Relaxed structures from a DFT study of AsH3 adsorbed on bare monoclinic ZrO2(-111)

They can include metastable forms and reference structures, such as a clean host or a free molecule. Learned potentials proposed many of the starting structures, and made any amorphous part.

A slab (AsH3O72Zr36), relaxed in r2SCAN+rVV10 with the first 36 atoms held:
112
Lattice="11.9703 0 0 -4.9808 11.1149 0 0 0 26" pbc="T T F"
O 8.003 3.232 5
O 2.352 6.937 5
O -3.298 10.642 5
O 10.682 0.442 5.446
O 5.032 4.147 5.446
O -0.619 7.852 5.446
O 4.436 0.532 5.537
O -1.214 4.237 5.537
O 5.106 7.942 5.537
O 8.232 0.659 5.926
Zr 9.528 2.347 5.899
O 2.582 4.364 5.926
Zr 3.877 6.052 5.899
O -3.069 8.069 5.926
Zr -1.773 9.757 5.899
O 1.8 2.027 6.142
O 8.12 5.732 6.142
O 2.47 9.437 6.142
Zr 3.832 2.599 6.155
Zr -1.819 6.304 6.155
Zr 4.501 10.009 6.155
Zr 6.307 0.128 6.431
Zr 0.589 0.353 6.428
Zr 0.657 3.833 6.431
Zr 6.909 4.058 6.428
Zr 6.976 7.538 6.431
Zr 1.258 7.763 6.428
O 5.876 2.143 6.948
O 0.226 5.848 6.948
O 6.546 9.553 6.948
O -0.562 2.257 7.149
O 5.758 5.962 7.149
O 0.108 9.667 7.149
O 8.593 3.098 7.498
O 2.943 6.803 7.498
O -2.708 10.508 7.498
O 3.776 2.957 8.139
O -1.872 6.666 8.137
O 4.444 10.372 8.14
O 6.697 0.215 8.512
O 1.045 3.921 8.509
O 7.361 7.626 8.51
O 0.241 0.305 8.738
O 6.56 4.007 8.738
O 0.912 7.714 8.739
Zr 5.544 2.066 9.049
Zr -0.108 5.773 9.049
Zr 6.203 9.484 9.058
O 4.251 0.474 9.197
O -1.403 4.18 9.189
O 4.917 7.88 9.195
Zr -0.279 2.292 9.288
Zr 6.042 5.998 9.286
Zr 0.395 9.704 9.289
Zr 8.617 3.612 9.515
Zr 2.967 7.314 9.518
Zr -2.682 11.02 9.516
O 9.743 1.726 9.617
O 4.09 5.426 9.608
O -1.557 9.132 9.608
Zr 8.461 0.121 9.773
Zr 2.8 3.832 9.756
Zr -2.851 7.537 9.751
O 1.777 1.894 10.07
O 8.097 5.602 10.064
O 2.447 9.303 10.077
O 7.299 1.977 10.298
O 1.645 5.682 10.298
O -3.999 9.388 10.288
O 4.561 2.937 10.671
O -1.088 6.639 10.672
O 5.225 10.337 10.678
O -0.242 2.843 11.301
O 6.069 6.518 11.307
O 0.42 10.226 11.309
O 8.898 3.661 11.651
O 3.251 7.346 11.655
O -2.386 11.058 11.655
O 8.121 0.057 11.882
O 2.464 3.76 11.86
O -3.187 7.465 11.853
Zr 1.432 1.845 12.363
Zr 7.676 2.081 12.372
Zr 7.751 5.555 12.373
Zr 2.032 5.774 12.377
Zr 2.102 9.254 12.377
Zr -3.619 9.479 12.36
O 0.217 0.176 12.57
O 0.886 7.583 12.65
Zr 4.504 3.303 12.653
O 6.533 3.882 12.654
Zr -1.142 7.011 12.652
Zr 5.172 10.717 12.706
O 5.755 1.545 12.901
Zr -1.194 3.562 12.898
O 0.115 5.247 12.917
Zr 5.132 7.261 12.906
O 6.438 8.952 12.905
Zr -0.517 10.967 12.907
O 9.533 1.711 13.273
O 3.901 5.373 13.276
O -1.752 9.077 13.273
O 3.299 1.756 13.366
O -2.343 5.464 13.361
O 3.972 9.141 13.364
O 0.307 2.626 13.808
O 6.655 6.372 13.807
O 1.004 10.074 13.808
As 6.016 11.059 15.589
H -4.467 11.03 15.828
H 10.756 1.22 16.347
H 5.678 10.134 16.735

A slab (AsH3O72Zr36), relaxed in r2SCAN+rVV10 with the first 36 atoms held:
112
Lattice="11.9703 0 0 -4.9808 11.1149 0 0 0 26" pbc="T T F"
O 8.003 3.232 5
O 2.352 6.937 5
O -3.298 10.642 5
O 10.682 0.442 5.446
O 5.032 4.147 5.446
O -0.619 7.852 5.446
O 4.436 0.532 5.537
O -1.214 4.237 5.537
O 5.106 7.942 5.537
O 8.232 0.659 5.926
Zr 9.528 2.347 5.899
O 2.582 4.364 5.926
Zr 3.877 6.052 5.899
O -3.069 8.069 5.926
Zr -1.773 9.757 5.899
O 1.8 2.027 6.142
O 8.12 5.732 6.142
O 2.47 9.437 6.142
Zr 3.832 2.599 6.155
Zr -1.819 6.304 6.155
Zr 4.501 10.009 6.155
Zr 6.307 0.128 6.431
Zr 0.589 0.353 6.428
Zr 0.657 3.833 6.431
Zr 6.909 4.058 6.428
Zr 6.976 7.538 6.431
Zr 1.258 7.763 6.428
O 5.876 2.143 6.948
O 0.226 5.848 6.948
O 6.546 9.553 6.948
O -0.562 2.257 7.149
O 5.758 5.962 7.149
O 0.108 9.667 7.149
O 8.593 3.098 7.498
O 2.943 6.803 7.498
O -2.708 10.508 7.498
O 3.773 2.958 8.141
O -1.875 6.658 8.139
O 4.447 10.368 8.137
O 6.691 0.216 8.511
O 1.047 3.919 8.513
O 7.363 7.625 8.509
O 0.243 0.304 8.739
O 6.561 4.01 8.737
O 0.909 7.71 8.739
Zr -0.105 5.77 9.05
Zr 6.211 9.478 9.049
Zr 5.533 2.074 9.058
O 4.248 0.47 9.203
O -1.399 4.178 9.2
O 4.919 7.885 9.198
Zr -0.275 2.293 9.289
Zr 6.041 5.995 9.288
Zr 0.392 9.701 9.286
Zr 8.618 3.61 9.516
Zr 2.966 7.315 9.515
Zr -2.684 11.018 9.518
O 9.742 1.722 9.606
O 4.09 5.43 9.609
O -1.563 9.129 9.602
Zr 8.448 0.127 9.752
Zr 2.812 3.825 9.776
Zr -2.851 7.535 9.756
O 1.778 1.893 10.081
O 8.096 5.597 10.072
O 2.447 9.305 10.064
O 7.301 1.98 10.291
O 1.648 5.679 10.302
O -4.007 9.385 10.296
O 4.563 2.937 10.678
O -1.087 6.644 10.671
O 5.232 10.349 10.67
O -0.253 2.809 11.311
O 6.067 6.519 11.308
O 0.412 10.202 11.309
O 8.906 3.645 11.656
O 3.245 7.362 11.651
O -2.404 11.043 11.653
O 8.111 0.052 11.854
O 2.476 3.76 11.889
O -3.188 7.462 11.859
Zr 1.429 1.84 12.377
Zr 7.681 2.068 12.365
Zr 7.747 5.548 12.373
Zr 2.027 5.783 12.378
Zr 2.099 9.256 12.375
Zr -3.621 9.475 12.375
O 6.542 3.872 12.637
O 0.216 0.17 12.658
Zr 4.505 3.29 12.711
Zr -1.147 7.004 12.653
O 0.885 7.582 12.667
Zr 5.175 10.714 12.65
O 5.757 1.53 12.876
Zr -1.189 3.555 12.908
O 0.104 5.245 12.897
Zr 5.123 7.266 12.901
O 6.428 8.951 12.9
Zr -0.524 10.954 12.905
O 9.547 1.664 13.274
O 3.882 5.423 13.293
O -1.752 9.072 13.278
O 3.297 1.716 13.363
O -2.35 5.458 13.367
O 3.976 9.166 13.363
O 0.333 2.664 13.809
O 6.641 6.361 13.809
O 1.005 10.076 13.808
As 4.989 3.679 15.639
H 5.923 4.796 16.007
H 3.84 4.132 16.499
H 5.52 2.675 16.633

A slab (AsH3O72Zr36), relaxed in r2SCAN+rVV10 with the first 36 atoms held:
112
Lattice="11.9703 0 0 -4.9808 11.1149 0 0 0 26" pbc="T T F"
O 8.003 3.232 5
O 2.352 6.937 5
O -3.298 10.642 5
O 10.682 0.442 5.446
O 5.032 4.147 5.446
O -0.619 7.852 5.446
O 4.436 0.532 5.537
O -1.214 4.237 5.537
O 5.106 7.942 5.537
O 8.232 0.659 5.926
Zr 9.528 2.347 5.899
O 2.582 4.364 5.926
Zr 3.877 6.052 5.899
O -3.069 8.069 5.926
Zr -1.773 9.757 5.899
O 1.8 2.027 6.142
O 8.12 5.732 6.142
O 2.47 9.437 6.142
Zr 3.832 2.599 6.155
Zr -1.819 6.304 6.155
Zr 4.501 10.009 6.155
Zr 6.307 0.128 6.431
Zr 0.589 0.353 6.428
Zr 0.657 3.833 6.431
Zr 6.909 4.058 6.428
Zr 6.976 7.538 6.431
Zr 1.258 7.763 6.428
O 5.876 2.143 6.948
O 0.226 5.848 6.948
O 6.546 9.553 6.948
O -0.562 2.257 7.149
O 5.758 5.962 7.149
O 0.108 9.667 7.149
O 8.593 3.098 7.498
O 2.943 6.803 7.498
O -2.708 10.508 7.498
O 3.771 2.941 8.142
O -1.879 6.657 8.14
O 4.438 10.353 8.135
O 6.687 0.215 8.509
O 1.042 3.913 8.513
O 7.36 7.619 8.511
O 0.242 0.302 8.733
O 6.563 4.006 8.736
O 0.911 7.71 8.736
Zr -0.111 5.773 9.047
Zr 5.538 2.064 9.051
Zr 6.217 9.477 9.053
O 4.251 0.469 9.23
O -1.394 4.176 9.223
O 4.929 7.879 9.244
Zr -0.278 2.284 9.291
Zr 6.043 5.987 9.29
Zr 0.394 9.696 9.288
Zr 8.617 3.609 9.516
Zr 2.967 7.306 9.515
Zr -2.69 11.003 9.525
O 9.73 1.73 9.583
O 4.078 5.419 9.577
O -1.558 9.128 9.599
Zr 8.447 0.13 9.751
Zr 2.797 3.824 9.761
Zr -2.858 7.541 9.767
O 1.777 1.878 10.083
O 8.104 5.6 10.078
O 2.454 9.297 10.068
O 7.295 1.98 10.3
O 1.645 5.678 10.299
O -4.001 9.387 10.295
O 5.239 10.407 10.638
O 4.576 2.959 10.673
O -1.084 6.655 10.664
O -0.274 2.74 11.327
O 6.03 6.383 11.325
O 0.425 10.19 11.311
O 8.89 3.644 11.66
O 3.249 7.336 11.658
O -2.426 11.029 11.684
O 8.116 0.043 11.857
O 2.455 3.737 11.861
O -3.193 7.454 11.874
Zr 1.423 1.818 12.395
Zr 7.685 2.064 12.383
Zr 7.749 5.533 12.389
Zr 2.032 5.754 12.379
Zr 2.103 9.241 12.384
Zr -3.619 9.46 12.435
Zr -1.13 6.99 12.643
O 6.353 8.902 12.643
Zr 5.17 10.686 12.626
Zr 4.508 3.287 12.658
O 6.552 3.861 12.749
O 0.905 7.558 12.69
O 0.216 0.13 12.762
O 5.754 1.524 12.857
Zr -1.196 3.532 12.917
O 0.104 5.218 12.861
Zr 5.115 7.243 12.884
Zr -0.509 10.947 12.9
O -1.659 9.04 13.231
O 9.543 1.667 13.28
O 3.892 5.347 13.283
O 3.309 1.74 13.366
O -2.343 5.449 13.379
O 3.976 9.156 13.383
O 0.336 2.663 13.82
O 6.673 6.432 13.818
O 1.021 10.08 13.811
As -3.852 8.747 15.342
H -3.232 7.416 15.656
H 6.861 8.542 16.146
H -3.104 9.524 16.401

A slab (AsH3O72Zr36), relaxed in r2SCAN+rVV10 with the first 36 atoms held:
112
Lattice="11.9703 0 0 -4.9808 11.1149 0 0 0 26" pbc="T T F"
O 8.003 3.232 5
O 2.352 6.937 5
O -3.298 10.642 5
O 10.682 0.442 5.446
O 5.032 4.147 5.446
O -0.619 7.852 5.446
O 4.436 0.532 5.537
O -1.214 4.237 5.537
O 5.106 7.942 5.537
O 8.232 0.659 5.926
Zr 9.528 2.347 5.899
O 2.582 4.364 5.926
Zr 3.877 6.052 5.899
O -3.069 8.069 5.926
Zr -1.773 9.757 5.899
O 1.8 2.027 6.142
O 8.12 5.732 6.142
O 2.47 9.437 6.142
Zr 3.832 2.599 6.155
Zr -1.819 6.304 6.155
Zr 4.501 10.009 6.155
Zr 6.307 0.128 6.431
Zr 0.589 0.353 6.428
Zr 0.657 3.833 6.431
Zr 6.909 4.058 6.428
Zr 6.976 7.538 6.431
Zr 1.258 7.763 6.428
O 5.876 2.143 6.948
O 0.226 5.848 6.948
O 6.546 9.553 6.948
O -0.562 2.257 7.149
O 5.758 5.962 7.149
O 0.108 9.667 7.149
O 8.593 3.098 7.498
O 2.943 6.803 7.498
O -2.708 10.508 7.498
O 3.773 2.949 8.137
O -1.875 6.658 8.139
O 4.442 10.357 8.138
O 6.692 0.213 8.511
O 1.042 3.92 8.511
O 7.361 7.626 8.513
O 0.239 0.3 8.735
O 6.56 4.009 8.738
O 0.912 7.711 8.737
Zr 5.542 2.068 9.048
Zr -0.109 5.773 9.049
Zr 6.212 9.478 9.048
O 4.253 0.47 9.21
O -1.398 4.177 9.209
O 4.923 7.88 9.221
Zr -0.279 2.288 9.288
Zr 6.041 5.997 9.306
Zr 0.392 9.697 9.289
Zr 8.616 3.61 9.515
Zr 2.97 7.309 9.522
Zr -2.683 11.016 9.518
O 9.736 1.721 9.596
O 4.083 5.424 9.598
O -1.562 9.129 9.6
Zr 8.448 0.128 9.753
Zr 2.798 3.828 9.754
Zr -2.852 7.535 9.757
O 1.776 1.886 10.067
O 8.101 5.599 10.069
O 2.449 9.296 10.075
O 7.295 1.983 10.292
O 1.648 5.686 10.299
O -4.005 9.388 10.299
O 4.565 2.945 10.663
O -1.082 6.65 10.669
O 5.238 10.363 10.664
O -0.263 2.781 11.312
O 6.046 6.461 11.335
O 0.409 10.191 11.314
O 8.898 3.64 11.656
O 3.259 7.343 11.683
O -2.4 11.046 11.66
O 8.108 0.059 11.845
O 2.45 3.741 11.846
O -3.187 7.459 11.857
Zr 1.431 1.835 12.38
Zr 7.68 2.065 12.374
Zr 7.747 5.539 12.376
Zr 2.038 5.759 12.375
Zr 2.101 9.247 12.373
Zr -3.615 9.47 12.379
Zr 4.505 3.289 12.647
Zr 5.175 10.726 12.642
O 0.225 0.16 12.677
O 6.543 3.86 12.691
Zr -1.14 6.998 12.651
O 0.896 7.567 12.683
O 5.756 1.521 12.872
Zr -1.189 3.55 12.907
O 0.111 5.232 12.877
O 6.422 8.942 12.89
Zr -0.518 10.954 12.911
Zr 5.139 7.272 12.964
O 9.549 1.662 13.276
O 3.896 5.308 13.269
O -1.752 9.066 13.28
O 3.306 1.744 13.367
O -2.334 5.451 13.36
O 3.972 9.206 13.351
O 0.335 2.664 13.809
O 6.694 6.375 13.818
O 1.007 10.069 13.811
As 4.082 7.131 15.794
H 2.578 7.052 15.918
H 4.352 5.898 16.614
H 4.24 8.115 16.929
